Relaxed surfaces of NiInO3 (Pnma)

Miller indices refer to the conventional cell with roughly a = 5.4 Å, b = 7.7 Å, c = 5.1 Å. A slab's termination, or an adsorbate's site, needn't be the most stable one. Unless it was free, the lattice is the bulk crystal's, which may come from another functional.

A (102) slab (20 In, 20 Ni and 60 O atoms, net moment 22 μB), relaxed in r2SCAN with the first 40 atoms held:
100
Lattice="7.4683 0 0 0 11.752 0 0 0 25.7925" pbc="T T F"
In 5.601 3.65 10.779
Ni 0 9.17 10.824
Ni 3.734 9.17 10.824
In 1.867 2.938 10.868
O 5.601 0.402 11.532
O 4.214 5.392 11.521
O 6.988 5.392 11.521
O 5.601 9.196 11.49
In 5.601 7.039 11.719
O 0.48 10.789 11.751
O 3.254 10.789 11.751
Ni 0 0.905 11.969
Ni 3.734 0.905 11.969
O 4.214 2.773 12.187
O 6.988 2.773 12.187
In 1.867 6.523 12.219
O 1.867 1.408 12.406
O 1.867 4.366 12.449
O 0.48 8.17 12.417
O 3.254 8.17 12.417
Ni 0 4.392 13.114
Ni 3.734 4.392 13.114
In 5.601 10.625 13.07
In 1.867 9.912 13.159
O 4.214 0.614 13.812
O 6.988 0.614 13.812
O 5.601 4.418 13.78
O 5.601 7.376 13.823
In 5.601 2.261 14.01
O 0.48 6.011 14.042
O 3.254 6.011 14.042
Ni 0 7.879 14.26
Ni 3.734 7.879 14.26
In 1.867 1.745 14.51
O 4.214 9.747 14.478
O 6.988 9.747 14.478
O 0.48 3.392 14.707
O 3.254 3.392 14.707
O 1.867 8.382 14.697
O 1.867 11.34 14.739
O 7.111 8.683 7.228
O 1.911 9.701 7.346
Ni 0.165 10.415 7.595
Ni 3.307 10.779 7.579
O 7.268 0.429 7.67
O 4.111 0.598 7.73
O 1.956 2.461 7.729
In 1.886 4.539 7.904
O 0.39 5.99 7.909
O 3.205 6.239 7.934
In 1.548 7.756 8.36
Ni 0.087 2.116 8.496
Ni 3.727 2.227 8.526
In 5.605 8.354 8.562
O 5.602 2.244 9.124
O 4.284 10.048 9.059
O 5.58 5.235 9.295
O 6.96 10.222 9.311
In 5.58 0.118 9.359
O 0.419 3.817 9.491
O 3.309 3.863 9.487
Ni 7.421 5.669 9.7
Ni 3.742 5.756 9.688
O 4.255 7.529 9.943
O 7.019 7.517 9.919
In 1.841 11.296 10.034
O 1.851 6.205 10.119
O 1.839 9.156 10.094
O 0.525 1.203 10.168
O 3.229 1.185 10.153
In 5.531 5.818 15.325
Ni 3.722 11.325 15.424
Ni 7.445 11.359 15.438
In 1.883 5.242 15.557
O 5.641 2.691 16.059
O 4.331 7.565 16.118
O 5.565 11.364 16.248
O 0.505 1.29 16.321
O 7.116 7.757 16.272
In 5.597 9.249 16.342
O 3.325 1.186 16.425
Ni 0.043 3.101 16.515
Ni 3.604 3.11 16.58
O 6.989 4.926 16.672
In 1.711 8.791 16.724
O 4.078 5.011 16.78
O 1.768 3.653 16.961
O 3.185 10.294 17.06
O 0.384 10.388 17.235
O 1.915 6.778 17.354
In 1.843 0.123 17.46
In 5.502 1.22 17.553
Ni 7.417 6.49 17.725
Ni 3.907 6.644 17.782
O 6.984 2.629 18.302
In 5.571 4.203 18.337
O 4.171 2.655 18.411
O 5.675 6.236 18.601
O 4.982 8.97 18.63
O 3.956 8.218 18.836

A (031) slab (20 In, 20 Ni and 60 O atoms, net moment 20 μB), relaxed in r2SCAN with the first 36 atoms held:
100
Lattice="5.2986 0 0 0 16.972 0 0 0 25.0086" pbc="T T F"
In 4.958 7.93 10.624
In 2.99 16.416 10.624
Ni 2.649 2.649 11.132
Ni 0 11.135 11.132
In 2.309 5.853 11.641
In 0.341 14.339 11.641
O 1.059 1.958 12.005
O 0.264 5.202 11.96
O 1.59 10.444 12.005
O 2.385 13.688 11.96
Ni 0 0.368 12.25
O 3.708 1.481 12.239
Ni 2.649 8.854 12.25
O 4.24 9.967 12.239
O 1.059 7.74 12.261
O 1.59 16.227 12.261
O 2.914 4.019 12.54
O 3.708 7.263 12.495
O 5.034 12.505 12.54
O 4.24 15.749 12.495
In 4.958 3.368 12.859
In 2.99 11.854 12.859
Ni 0 6.573 13.368
Ni 2.649 15.059 13.368
In 2.309 1.292 13.876
In 0.341 9.778 13.876
O 0.264 0.64 14.196
O 1.59 5.882 14.241
O 2.385 9.126 14.196
O 1.059 14.368 14.241
O 1.059 3.179 14.496
Ni 2.649 4.292 14.485
O 4.24 5.405 14.475
O 1.59 11.665 14.496
Ni 0 12.778 14.485
O 3.708 13.891 14.475
O 1.597 2.39 7.586
O 2.451 5.843 7.574
In 0.416 6.402 7.585
O 1.052 10.876 7.586
O 0.198 14.329 7.574
In 2.233 14.888 7.585
O 4.011 2.063 7.736
O 3.937 10.549 7.736
O 1.512 8.262 7.752
O 1.137 16.748 7.752
Ni 2.641 0.949 7.954
Ni 0.009 9.435 7.954
O 4.275 7.832 8.054
O 3.673 16.318 8.054
O 5.022 4.588 8.247
O 2.926 13.074 8.247
In 2.961 3.9 8.254
In 4.987 12.386 8.254
Ni 2.684 7.233 8.864
Ni 5.264 15.719 8.864
In 0.247 1.976 9.152
In 2.402 10.462 9.152
O 2.316 1.287 9.842
O 1.127 6.558 9.781
O 0.334 9.773 9.842
O 1.523 15.044 9.781
O 3.745 6.135 10.049
O 4.203 14.621 10.049
O 1.658 3.854 10.057
Ni 5.274 4.901 10.076
O 0.992 12.34 10.057
Ni 2.674 13.387 10.076
O 5.018 0.124 10.172
O 2.93 8.61 10.172
O 4.255 3.279 10.34
O 3.693 11.765 10.34
O 5.018 7.93 14.749
O 2.93 16.416 14.749
O 3.7 2.657 14.787
O 4.248 11.143 14.787
In 2.993 7.307 14.973
In 4.955 15.793 14.973
Ni 0.003 1.915 15.66
Ni 2.647 10.401 15.66
In 0.378 5.096 16.081
In 2.271 13.582 16.081
O 1.585 1.293 16.485
O 1.064 9.779 16.485
O 1.682 7.105 16.632
O 0.967 15.591 16.632
Ni 0.146 8.176 16.688
Ni 2.504 16.662 16.688
O 2.365 4.566 16.75
O 0.285 13.052 16.75
O 4.036 0.722 16.89
O 3.912 9.208 16.89
In 3.076 2.638 16.988
O 5.078 3.268 16.988
In 4.872 11.125 16.988
O 2.87 11.754 16.988
O 4.636 6.56 17.266
O 3.312 15.046 17.266
Ni 2.923 6.147 17.61
Ni 5.025 14.633 17.61
